Relaxed structures from a DFT study of the C11b MoSi2(110) / about 5 Å of melt-quenched TiN / C11b MoSi2(110) junction

They can include metastable forms and reference structures, such as a clean host or a free molecule. Learned potentials proposed many of the starting structures, and made any amorphous part.

One of the parted halves (25 Mo, 20 N, 50 Si and 20 Ti atoms, net moment 1 μB), relaxed in r2SCAN with the first 30 atoms held:
115
Lattice="7.8366 0 0 -3.8877 11.2934 0 0 0 39" pbc="T T F"
Mo 1.962 1.129 6.5
Si 4.567 1.143 6.5
Si 7.194 1.116 6.5
Si 0.655 3.401 6.5
Si 3.282 3.375 6.5
Mo 5.887 3.388 6.5
Si -0.63 5.633 6.5
Mo 1.974 5.647 6.5
Si 4.579 5.66 6.5
Mo -1.938 7.905 6.5
Si 0.667 7.919 6.5
Si 3.294 7.892 6.5
Si -3.245 10.177 6.5
Si -0.618 10.151 6.5
Mo 1.987 10.164 6.5
Mo 0 0 8.764
Si 2.605 0.013 8.764
Si 1.32 2.245 8.764
Mo 3.924 2.259 8.764
Si 6.529 2.272 8.764
Mo 0.012 4.517 8.764
Si 2.617 4.531 8.764
Si 5.244 4.504 8.764
Si -1.295 6.789 8.764
Si 1.332 6.763 8.764
Mo 3.937 6.776 8.764
Si -2.58 9.021 8.764
Mo 0.025 9.035 8.764
Si 2.629 9.048 8.764
Si 1.344 11.28 8.764
Mo 1.958 1.126 11.019
Si 4.563 1.144 11.031
Si 7.189 1.118 10.999
Si 0.659 3.404 11.019
Si 3.279 3.385 11.018
Mo 5.887 3.392 11.022
Si -0.631 5.639 11.02
Mo 1.972 5.647 11.034
Mo -1.927 7.91 11.029
Si 0.675 7.912 11.028
Si 3.295 7.884 11.041
Si -3.246 10.168 11.015
Si -0.613 10.151 11.012
Mo 1.987 10.155 11.034
Si 4.573 5.663 11.06
Si 2.604 0.007 13.266
Si 1.324 2.262 13.272
Mo 3.922 2.26 13.271
Si 6.523 2.289 13.26
Mo 0.004 4.523 13.279
Si 5.225 4.502 13.32
Si -1.306 6.788 13.291
Si 1.362 6.761 13.315
Mo 3.961 6.766 13.311
Si -2.569 8.979 13.271
Mo 0.04 9.042 13.312
Si 2.636 9.023 13.344
Si 1.347 11.275 13.282
Mo 3.926 11.275 13.262
Si 2.632 4.523 13.358
Si -3.359 10.024 15.309
Mo 1.92 1.109 15.439
Si 4.624 1.192 15.398
Si 7.296 1.175 15.441
Si -0.604 5.709 15.421
Mo 5.9 3.349 15.537
Si 0.643 3.447 15.518
Mo 1.956 5.64 15.531
Si 0.743 7.907 15.491
Si -0.667 10.212 15.492
Mo -1.9 7.944 15.646
Si 4.555 5.616 15.651
Mo 1.945 10.222 15.687
Si 3.239 3.26 15.771
Si 3.246 7.985 16.061
N 0.438 1.025 17.097
N 3.502 5.551 17.194
Ti 3.757 0.476 17.579
Ti -0.683 4.742 17.644
Ti -2.416 10.482 17.581
Ti 6.354 1.111 17.702
N 6.108 3.095 17.816
N -1.779 8.335 17.809
Ti 0.159 8.996 17.757
Ti 1.536 2.513 17.925
N 1.591 10.555 17.919
Ti 4.828 6.814 18.082
Ti 4.299 3.839 18.299
Ti 2.02 6.031 18.38
N 1.433 7.867 18.664
N 3.317 2.047 18.825
Ti 2.989 9.236 18.771
N 0.773 4.383 18.903
N 5.869 5.473 19.044
N -0.766 10.381 18.965
N -3.238 10.447 19.456
N 4.175 7.722 19.72
Ti -1.953 8.747 19.73
Ti -0.832 2.995 19.81
Ti 2.145 0.6 19.93
N 5.912 1.296 20
N 0.76 1.933 20.049
Ti 0.841 10.917 20.067
Ti -0.394 5.755 20.303
Ti 7.338 0.097 20.617
Ti 4.26 2.242 20.578
Ti 1.559 3.953 20.633
N 3.647 4.054 20.612
Ti 3.67 5.959 20.556
Ti 1.261 7.975 20.599
N 1.749 6.079 20.719
N -0.6 7.778 20.751
N 2.204 9.752 20.754
N 3.516 0.628 21.251
N -0.375 4.181 21.269

One of the parted halves (25 Mo and 50 Si atoms), relaxed in r2SCAN with the first 30 atoms held:
75
Lattice="7.8366 0 0 -3.8877 11.2934 0 0 0 39" pbc="T T F"
Si 1.261 2.183 29.778
Mo 3.866 2.196 29.778
Si 6.47 2.21 29.778
Si 5.186 4.442 29.778
Mo -0.046 4.455 29.778
Si 2.558 4.469 29.778
Si -1.354 6.727 29.778
Si 1.274 6.701 29.778
Mo 3.878 6.714 29.778
Si -2.639 8.959 29.778
Mo -0.034 8.973 29.778
Si 2.571 8.986 29.778
Si -1.342 11.245 29.778
Si 1.286 11.218 29.778
Mo 3.89 11.231 29.778
Mo 1.904 1.067 32.042
Si 4.508 1.081 32.042
Si 7.136 1.054 32.042
Si 0.596 3.339 32.042
Si 3.224 3.313 32.042
Mo 5.828 3.326 32.042
Si -0.689 5.571 32.042
Mo 1.916 5.585 32.042
Si 4.521 5.598 32.042
Mo -1.996 7.843 32.042
Si 3.236 7.83 32.042
Si 0.608 7.857 32.042
Si -3.304 10.115 32.042
Si -0.676 10.089 32.042
Mo 1.928 10.102 32.042
Si 7.147 1.033 22.995
Si 4.5 1.096 22.995
Si 3.235 3.293 22.995
Si 0.587 3.355 22.995
Si -0.677 5.551 22.995
Si 4.512 5.613 22.995
Si 3.247 7.81 22.995
Si 0.599 7.872 22.996
Si -3.313 10.131 22.996
Si -0.665 10.068 22.995
Mo 1.905 1.065 23.087
Mo 5.83 3.324 23.087
Mo 1.917 5.582 23.087
Mo -1.995 7.841 23.087
Mo 1.929 10.099 23.087
Si 1.264 2.178 25.232
Si 6.47 2.211 25.232
Si 5.188 4.437 25.232
Si 2.558 4.469 25.232
Si -1.354 6.728 25.232
Si 1.276 6.696 25.232
Si -2.636 8.954 25.232
Si 2.57 8.987 25.232
Si -1.342 11.246 25.232
Si 1.288 11.213 25.232
Mo 3.867 2.195 25.279
Mo -0.045 4.453 25.279
Mo 3.879 6.712 25.279
Mo -0.033 8.971 25.279
Mo 3.891 11.229 25.279
Mo 1.904 1.066 27.527
Si 4.512 1.074 27.512
Si 7.133 1.058 27.512
Si 0.6 3.333 27.512
Si 3.221 3.317 27.512
Mo 5.829 3.325 27.527
Si -0.691 5.576 27.512
Mo 1.917 5.583 27.527
Si 4.524 5.591 27.512
Mo -1.996 7.842 27.527
Si 0.612 7.85 27.512
Si 3.233 7.834 27.512
Si -3.3 10.109 27.512
Si -0.679 10.093 27.512
Mo 1.929 10.101 27.527

One of the parted halves (25 Mo and 50 Si atoms), relaxed in r2SCAN with the first 30 atoms held:
75
Lattice="7.8366 0 0 -3.8877 11.2934 0 0 0 39" pbc="T T F"
Mo 1.962 1.129 6.5
Si 4.567 1.143 6.5
Si 7.194 1.116 6.5
Si 0.655 3.401 6.5
Si 3.282 3.375 6.5
Mo 5.887 3.388 6.5
Si -0.63 5.633 6.5
Mo 1.974 5.647 6.5
Si 4.579 5.66 6.5
Mo -1.938 7.905 6.5
Si 0.667 7.919 6.5
Si 3.294 7.892 6.5
Si -3.245 10.177 6.5
Si -0.618 10.151 6.5
Mo 1.987 10.164 6.5
Mo 0 0 8.764
Si 2.605 0.013 8.764
Si 1.32 2.245 8.764
Mo 3.924 2.259 8.764
Si 6.529 2.272 8.764
Mo 0.012 4.517 8.764
Si 2.617 4.531 8.764
Si 5.244 4.504 8.764
Si -1.295 6.789 8.764
Si 1.332 6.763 8.764
Mo 3.937 6.776 8.764
Si -2.58 9.021 8.764
Mo 0.025 9.035 8.764
Si 2.629 9.048 8.764
Si 1.344 11.28 8.764
Mo 1.962 1.129 11.015
Si 4.57 1.136 11.03
Si 7.191 1.121 11.03
Si 0.658 3.395 11.03
Si 3.279 3.379 11.03
Mo 5.887 3.387 11.015
Si -0.633 5.638 11.03
Mo 1.975 5.646 11.015
Si 4.582 5.654 11.03
Mo -1.938 7.905 11.015
Si 0.67 7.912 11.03
Si 3.291 7.897 11.03
Si -3.242 10.171 11.03
Si -0.621 10.155 11.03
Mo 1.987 10.163 11.015
Si 2.603 0.014 13.31
Si 1.322 2.241 13.31
Mo 3.925 2.257 13.263
Si 6.528 2.273 13.31
Mo 0.013 4.516 13.263
Si 2.616 4.532 13.31
Si 5.246 4.499 13.31
Si -1.297 6.79 13.31
Si 1.334 6.758 13.31
Mo 3.937 6.774 13.263
Si -2.578 9.017 13.31
Mo 0.025 9.033 13.263
Si 2.628 9.049 13.31
Mo -3.888 11.292 13.263
Si 1.346 11.275 13.31
Mo 1.962 1.127 15.455
Si 7.205 1.096 15.547
Si 4.557 1.158 15.547
Si 0.645 3.417 15.547
Si 3.293 3.355 15.547
Mo 5.887 3.386 15.455
Si -0.62 5.613 15.547
Mo 1.975 5.645 15.455
Si 4.569 5.676 15.547
Mo -1.937 7.903 15.455
Si 0.657 7.934 15.546
Si 3.305 7.872 15.547
Si -0.607 10.131 15.546
Si -3.255 10.193 15.546
Mo 1.987 10.162 15.455

One of the parted halves (25 Mo, 20 N, 50 Si and 20 Ti atoms), relaxed in r2SCAN with the first 30 atoms held:
115
Lattice="7.8366 0 0 -3.8877 11.2934 0 0 0 39" pbc="T T F"
Mo 1.776 1.729 29.769
Si 4.381 1.742 29.769
Si 7.008 1.716 29.769
Si 0.468 4.001 29.769
Si 3.096 3.974 29.769
Mo 5.701 3.988 29.769
Si -0.816 6.233 29.769
Mo 1.788 6.246 29.769
Si 4.393 6.26 29.769
Mo -2.124 8.505 29.769
Si 0.481 8.518 29.769
Si 3.108 8.492 29.769
Si -3.431 10.777 29.769
Si -0.804 10.75 29.769
Mo 1.801 10.764 29.769
Mo -0.186 0.6 32.033
Si 2.418 0.613 32.033
Si 5.046 0.586 32.033
Si 1.134 2.845 32.033
Mo 3.738 2.858 32.033
Si 6.343 2.872 32.033
Mo -0.174 5.117 32.033
Si 2.431 5.13 32.033
Si 5.058 5.104 32.033
Si -1.481 7.389 32.033
Si 1.146 7.362 32.033
Mo 3.751 7.376 32.033
Si -2.766 9.621 32.033
Mo -0.162 9.634 32.033
Si 2.443 9.648 32.033
N 0.45 5.432 17.259
N 2.667 1.025 17.485
N 5.319 3.276 17.608
N -1.139 8.686 17.586
Ti -0.462 10.534 17.792
N 1.511 10.646 17.841
Ti 5.908 1.412 17.907
Ti 4.671 5.199 17.895
N 3.367 6.979 17.896
Ti -0.756 6.781 17.959
Ti -0.557 3.989 18.213
Ti 1.929 8.678 18.207
Ti 4.762 8.275 18.314
N -0.214 1.996 18.379
Ti 3.493 2.436 18.489
Ti 1.829 5.757 18.519
Ti 1.281 0.807 18.851
N 3.389 4.436 19.073
N -1.712 5.3 19.312
N 0.728 7.32 19.343
N 3.139 9.214 19.548
N -1.639 10.531 19.542
N 4.851 1.441 19.608
N 0.791 4.379 19.74
Ti -0.601 8.879 19.901
N 2.142 2.034 19.988
N -2.356 7.883 20.055
Ti 2.134 10.993 20.05
Ti 5.386 3.439 20.237
Ti 4.499 6.226 20.482
Ti 0.089 2.462 20.592
Ti -0.165 5.819 20.553
N -0.086 0.397 20.685
Ti 3.456 0.473 20.769
Ti 2.432 3.905 20.812
Ti -3.231 9.777 20.803
Ti 1.919 8.234 20.985
N 0.647 9.939 20.958
N 2.758 6.301 21.36
N 4.449 4.41 21.55
Si 6.386 2.796 22.79
Mo -0.17 0.543 22.901
Si 1.182 2.881 22.943
Si -1.576 7.371 22.888
Si 2.424 0.639 23.044
Si 5.1 0.665 22.951
Mo 3.774 2.907 23.036
Si 5.083 5.167 23.05
Si 2.325 5.295 22.956
Si 0.828 7.301 23.048
Mo 3.746 7.396 23.035
Mo -0.185 9.606 22.966
Si 2.531 9.647 23.028
Mo -0.222 5.066 23.092
Si -2.71 9.613 23.178
Mo 1.779 1.723 25.235
Si 4.396 1.741 25.216
Si 7.013 1.722 25.179
Si 0.473 3.977 25.229
Si 3.102 3.986 25.23
Si -0.856 6.235 25.244
Si 0.466 8.524 25.239
Si 3.099 8.492 25.248
Si -0.794 10.75 25.219
Mo 1.813 10.762 25.216
Mo 5.697 3.971 25.253
Mo 1.764 6.263 25.251
Si 4.372 6.264 25.267
Mo -2.126 8.504 25.298
Si -3.43 10.789 25.264
Mo -0.187 0.603 27.506
Si 2.423 0.611 27.502
Si 5.047 0.589 27.5
Si 1.133 2.848 27.504
Mo 3.734 2.853 27.505
Si 6.344 2.868 27.495
Mo -0.172 5.115 27.513
Si 2.426 5.127 27.507
Si 5.058 5.096 27.498
Si -1.48 7.38 27.529
Si 1.141 7.365 27.508
Mo 3.743 7.376 27.521
Si -2.768 9.624 27.512
Mo -0.157 9.639 27.513
Si 2.442 9.65 27.507
